Relaxed structures: Pnnm Ti2Se(110) on Fm-3m LiBr(110)

2 cells of Ti2Se(110) on 6 of LiBr(110), with [001] along [1-1-2]; the film is strained by +1.2% and −2.9% in the plane and +0.9% along its normal. The learned potential PET-MAD placed the film on the substrate, for up to three pairs of terminations. DFT then relaxed up to 6 Å on each side of the interface, with the rest of the substrate held and the rest of the film rigid, and the same atoms of each slab alone.

The interface (60 Br, 60 Li, 48 Se and 96 Ti atoms), relaxed in r2SCAN+rVV10:
264
Lattice="3.8478 5.4416 0 -15.3912 10.8832 0 0 0 50.4" pbc="T T F"
Br -5.763 5.436 6.676
Br -1.915 5.436 6.676
Br 1.933 5.436 6.676
Br -13.459 10.878 6.676
Br -9.611 10.878 6.676
Br -5.763 10.878 6.676
Li -1.921 2.721 7.049
Li -9.616 8.163 7.049
Li -5.769 8.163 7.049
Li -1.921 8.163 7.049
Li -13.464 13.604 7.049
Li -9.616 13.604 7.049
Li -7.684 5.448 8.448
Li -3.836 5.448 8.448
Li 0.011 5.448 8.448
Li -15.38 10.89 8.448
Li -11.532 10.89 8.448
Li -7.684 10.89 8.448
Br -3.844 2.724 8.675
Br 0.003 2.724 8.675
Br -11.54 8.165 8.675
Br -7.692 8.165 8.675
Br -3.844 8.165 8.675
Br -11.54 13.607 8.675
Li -1.923 2.723 10.646
Li 1.925 2.723 10.646
Br -5.772 5.437 10.558
Br -1.925 5.437 10.558
Br 1.923 5.437 10.558
Li -9.618 8.165 10.646
Li -5.771 8.165 10.646
Li -1.923 8.165 10.646
Br -13.468 10.878 10.558
Br -9.62 10.878 10.558
Br -5.772 10.878 10.558
Li -9.618 13.606 10.646
Li 0 0 12.468
Br -3.848 2.721 12.468
Br 0 2.721 12.468
Li -7.696 5.442 12.468
Li -3.848 5.442 12.468
Li 0 5.442 12.468
Br -11.543 8.162 12.468
Br -7.696 8.162 12.468
Br -3.848 8.162 12.468
Li -11.543 10.883 12.468
Li -7.696 10.883 12.468
Br -11.543 13.604 12.468
Li -1.924 2.721 14.392
Li 1.924 2.721 14.392
Br -5.772 5.442 14.392
Br -1.924 5.442 14.392
Br 1.924 5.442 14.392
Li -9.619 8.162 14.392
Li -5.772 8.162 14.392
Li -1.924 8.162 14.392
Br -13.467 10.883 14.392
Br -9.619 10.883 14.392
Br -5.772 10.883 14.392
Li -9.62 13.604 14.392
Li 0 0 16.316
Br -3.848 2.721 16.316
Br 0 2.721 16.316
Li -7.696 5.442 16.316
Li -3.848 5.442 16.316
Li 0 5.442 16.316
Br -11.543 8.162 16.316
Br -7.696 8.162 16.316
Br -3.848 8.162 16.316
Li -11.543 10.883 16.316
Li -7.696 10.883 16.316
Br -11.543 13.604 16.316
Li -1.924 2.721 18.24
Li 1.924 2.721 18.24
Br -5.772 5.442 18.24
Br -1.924 5.442 18.24
Br 1.924 5.442 18.24
Li -9.619 8.162 18.24
Li -5.772 8.162 18.24
Li -1.924 8.162 18.24
Br -13.467 10.883 18.24
Br -9.619 10.883 18.24
Br -5.772 10.883 18.24
Li -9.62 13.604 18.24
Br 0.019 2.752 20.016
Br -3.835 2.734 20.107
Li 0.03 5.452 20.117
Li -15.348 10.888 20.102
Br -7.695 13.508 20.09
Li -3.861 5.461 20.153
Br -7.719 8.053 20.241
Li -11.56 10.787 20.164
Li -7.677 10.768 20.239
Br -11.526 13.529 20.201
Br -3.885 8.143 20.27
Li -3.917 10.815 20.278
Li -1.821 2.732 21.945
Li 1.884 2.726 21.903
Li -9.55 13.515 21.884
Br 2.117 5.443 21.971
Li -1.745 8.114 22.048
Br -13.525 10.849 22.043
Br -1.983 5.533 22.06
Br -9.719 10.678 22.118
Li -5.912 8.061 22.191
Br -5.782 5.301 22.271
Li -9.725 7.94 22.281
Br -5.828 10.689 22.275
Li 0.154 5.522 23.465
Br 0.077 3.023 23.59
Br -3.549 2.542 23.819
Li -11.768 10.389 23.809
Br -7.979 13.384 23.789
Li -7.923 10.804 23.972
Li -3.838 4.99 24.228
Br -7.741 7.963 24.172
Li 0.178 0.445 24.468
Li -6.956 5.54 24.641
Br -11.761 12.736 24.758
Br -3.979 7.433 24.929
Se 2.222 4.866 26.416
Ti -2.291 1.916 26.544
Se 0.276 2.111 26.647
Ti -0.342 4.585 26.605
Se -8.616 10.578 26.644
Se -2.902 4.411 26.825
Se -10.473 7.781 26.816
Ti -13.048 11.565 26.81
Ti -11.05 14.372 26.774
Se -0.969 7.082 26.868
Ti -7.962 8.105 26.973
Ti -5.001 5.921 27.122
Ti -3.012 8.687 27.112
Ti -6.105 10.769 27.144
Se -7.477 5.671 27.631
Se -5.55 8.37 27.79
Ti 1.968 3.032 28.333
Se -13.008 9.549 28.321
Se -11.101 12.29 28.311
Ti -0.015 0.277 28.359
Ti -10.35 9.73 28.476
Ti -8.424 12.439 28.499
Ti -1.217 3.207 28.693
Ti 0.719 5.93 28.666
Ti -4.082 3.205 28.834
Ti -2.139 5.911 28.867
Ti -7.583 9.798 29.142
Ti -9.457 7.072 29.178
Se -4.588 5.62 29.571
Se -2.67 8.338 29.565
Ti -6.644 7.07 29.771
Ti -4.699 9.835 29.767
Ti -12.817 11.44 30.036
Ti -10.889 14.163 30.041
Se 0.494 2.017 30.24
Se 2.401 4.73 30.24
Ti -11.914 8.777 30.643
Ti -10.003 11.501 30.639
Ti -1.948 1.699 31.027
Ti -0.031 4.425 31.023
Ti -2.904 4.413 31.201
Ti -0.977 7.143 31.203
Se -8.379 6.283 31.449
Ti -9.076 8.814 31.396
Se -6.448 8.998 31.424
Ti -7.152 11.535 31.405
Ti -6.002 4.581 31.46
Ti -4.071 7.297 31.457
Se -13.865 10.131 31.963
Se -11.941 12.852 31.963
Ti 0.978 1.677 32.741
Ti 2.902 4.397 32.741
Se -1.29 3.288 32.993
Se 0.634 6.009 32.993
Ti -6.517 7.006 33.004
Se -10.985 8.123 32.992
Ti -4.593 9.727 33.004
Se -9.061 10.844 32.992
Ti -11.634 10.605 33.144
Ti -9.71 13.326 33.144
Se -4.381 5.478 33.227
Se -2.457 8.198 33.227
Ti -3.762 2.985 33.533
Ti -1.839 5.705 33.533
Ti -9.078 6.777 34.1
Ti -7.154 9.497 34.1
Ti -1.209 1.198 34.408
Ti 0.715 3.919 34.408
Ti -14.15 10.358 34.56
Ti -12.227 13.079 34.56
Ti -6.286 4.781 34.869
Ti -4.362 7.502 34.869
Ti -11.601 8.571 35.434
Ti -9.678 11.292 35.434
Se -9.058 8.8 35.739
Se -7.134 11.521 35.739
Ti -1.802 3.665 35.825
Ti 0.122 6.386 35.825
Se -4.378 3.431 35.974
Se -2.454 6.152 35.974
Ti -6.923 7.268 35.958
Ti -4.999 9.989 35.958
Se -12.149 10.992 35.977
Se -10.225 13.713 35.977
Ti 0.979 1.712 36.228
Ti 2.902 4.433 36.228
Se -1.492 1.416 37.008
Se 0.431 4.137 37.008
Se -6.979 5.265 37.512
Ti -9.348 6.964 37.511
Se -5.056 7.986 37.512
Ti -7.424 9.685 37.511
Ti -4.36 5.465 37.557
Ti -2.436 8.186 37.557
Ti -10.527 9.832 37.792
Ti -8.603 12.552 37.792
Ti -13.384 9.795 37.977
Ti -11.46 12.516 37.977
Ti -3.44 2.78 38.339
Ti -1.516 5.5 38.339
Se -13.907 12.214 38.735
Se -11.983 14.935 38.735
Ti -0.596 2.813 38.928
Ti 1.328 5.534 38.928
Ti -6.781 7.17 39.142
Ti -4.857 9.891 39.142
Se -8.847 8.646 39.348
Se -6.923 11.367 39.348
Ti -5.833 4.464 39.858
Ti -3.909 7.185 39.858
Ti -11.261 8.308 40.17
Ti -9.337 11.029 40.17
Ti -12.197 11.01 40.334
Ti -10.273 13.731 40.334
Se -2.372 2.026 40.54
Se -0.448 4.747 40.54
Ti -3.059 4.55 40.625
Ti -1.135 7.27 40.625
Ti -15.199 11.09 40.634
Ti -13.275 13.811 40.634
Se -7.804 5.857 41.044
Se -5.88 8.578 41.044
Ti -8.343 8.281 41.796
Ti -6.419 11.002 41.796
Ti -0.415 2.681 41.981
Ti 1.509 5.402 41.981
Ti -5.555 6.311 42.113
Ti -3.631 9.032 42.113
Se -10.567 9.856 42.206
Se -8.643 12.577 42.206
Se -4.908 3.814 42.375
Se -2.984 6.535 42.375
Ti -13.062 9.581 42.476
Ti -11.138 12.302 42.476
Se -13.659 12.043 42.564
Se -11.735 14.764 42.564
Ti -2.858 2.367 43.049
Ti -0.934 5.087 43.049
Ti -10.326 7.643 43.519
Ti -8.402 10.364 43.519
Ti -8.185 6.119 43.553
Ti -6.261 8.84 43.553
Ti -0.549 0.73 43.747
Ti 1.375 3.45 43.747

The strained slab of Pnnm Ti2Se(110) alone (48 Se and 96 Ti atoms), relaxed in r2SCAN+rVV10:
144
Lattice="3.8478 5.4416 0 -15.3912 10.8832 0 0 0 30.72" pbc="T T F"
Se 0.278 2.035 6.641
Se 2.202 4.757 6.641
Ti -2.267 1.796 6.821
Ti -0.343 4.516 6.822
Se -10.45 7.59 6.931
Se -8.528 10.311 6.93
Se -2.894 4.281 7.029
Se -0.97 7.001 7.029
Ti -7.957 7.87 7.333
Ti -6.035 10.588 7.333
Ti -13.118 11.511 7.301
Ti -11.197 14.229 7.301
Ti -4.932 5.727 7.512
Ti -3.007 8.45 7.511
Se -7.418 5.447 7.831
Se -5.492 8.166 7.829
Ti -0.14 0.289 8.54
Ti 1.782 3.012 8.54
Se -12.89 9.307 8.557
Se -10.964 12.027 8.558
Ti -10.267 9.498 8.733
Ti -8.342 12.22 8.733
Ti -1.205 3.084 8.911
Ti 0.719 5.805 8.91
Ti -4.045 3.054 9.078
Ti -2.12 5.775 9.078
Ti -9.453 6.887 9.398
Ti -7.53 9.608 9.398
Se -4.544 5.451 9.889
Ti -6.595 6.909 9.948
Se -2.621 8.172 9.889
Ti -4.672 9.63 9.948
Ti -12.825 11.298 10.222
Ti -10.901 14.019 10.222
Se 0.491 1.883 10.488
Se 2.415 4.604 10.488
Ti -11.884 8.6 10.896
Ti -9.96 11.321 10.897
Ti -1.929 1.554 11.28
Ti -0.005 4.275 11.28
Ti -2.864 4.255 11.462
Ti -0.94 6.976 11.462
Ti -5.99 4.433 11.736
Se -8.314 6.088 11.656
Ti -4.066 7.154 11.736
Ti -9.016 8.624 11.659
Se -6.39 8.808 11.656
Ti -7.092 11.345 11.659
Se -13.832 9.964 12.206
Se -11.908 12.685 12.206
Ti 1.012 1.509 12.984
Ti 2.935 4.23 12.984
Se -1.257 3.121 13.236
Se 0.667 5.841 13.236
Ti -6.484 6.838 13.247
Se -10.952 7.956 13.235
Ti -4.56 9.559 13.247
Se -9.028 10.677 13.235
Ti -11.601 10.438 13.387
Ti -9.677 13.159 13.387
Se -4.348 5.31 13.47
Se -2.424 8.031 13.47
Ti -3.729 2.817 13.775
Ti -1.806 5.538 13.775
Ti -9.045 6.609 14.343
Ti -7.121 9.33 14.343
Ti -1.176 1.031 14.651
Ti 0.748 3.752 14.651
Ti -14.117 10.191 14.803
Ti -12.194 12.911 14.803
Ti -6.253 4.614 15.112
Ti -4.329 7.335 15.112
Ti -11.568 8.404 15.677
Ti -9.645 11.124 15.677
Se -9.025 8.633 15.982
Se -7.101 11.353 15.982
Ti -1.768 3.497 16.068
Ti 0.155 6.218 16.068
Se -4.345 3.264 16.217
Se -2.421 5.985 16.217
Ti -6.89 7.101 16.201
Ti -4.966 9.822 16.201
Se -12.116 10.825 16.22
Se -10.192 13.545 16.22
Ti 1.012 1.545 16.471
Ti 2.935 4.266 16.471
Se -1.459 1.249 17.251
Se 0.464 3.969 17.251
Se -6.946 5.098 17.755
Ti -4.327 5.298 17.8
Ti -9.315 6.797 17.754
Se -5.023 7.819 17.755
Ti -2.403 8.019 17.8
Ti -7.391 9.518 17.754
Ti -10.494 9.664 18.035
Ti -8.57 12.385 18.035
Ti -13.351 9.627 18.22
Ti -11.427 12.348 18.22
Ti -3.407 2.612 18.582
Ti -1.483 5.333 18.582
Se -13.874 12.047 18.978
Se -11.95 14.767 18.978
Ti -0.562 2.646 19.171
Ti 1.361 5.367 19.171
Ti -6.748 7.003 19.385
Ti -4.824 9.724 19.385
Se -8.814 8.479 19.591
Se -6.89 11.199 19.591
Ti -5.8 4.296 20.1
Ti -3.876 7.017 20.1
Ti -11.228 8.14 20.413
Ti -9.304 10.861 20.413
Ti -12.164 10.843 20.577
Ti -10.24 13.564 20.577
Se -2.339 1.859 20.783
Se -0.415 4.58 20.783
Ti -3.026 4.382 20.868
Ti -1.102 7.103 20.868
Ti -15.166 10.923 20.877
Ti -13.242 13.644 20.877
Se -7.771 5.69 21.287
Se -5.847 8.411 21.287
Ti -8.31 8.114 22.039
Ti -6.386 10.835 22.039
Ti -0.382 2.514 22.224
Ti 1.542 5.235 22.224
Ti -5.522 6.144 22.356
Ti -3.598 8.865 22.356
Se -10.534 9.689 22.449
Se -8.61 12.41 22.449
Se -4.875 3.647 22.618
Se -2.951 6.368 22.618
Ti -13.029 9.414 22.719
Ti -11.105 12.134 22.719
Se -13.626 11.876 22.807
Se -11.702 14.597 22.807
Ti -2.825 2.199 23.292
Ti -0.901 4.92 23.292
Ti -8.152 5.952 23.796
Ti -10.293 7.476 23.762
Ti -6.228 8.673 23.796
Ti -8.369 10.196 23.762
Ti -0.516 0.562 23.99
Ti 1.408 3.283 23.99
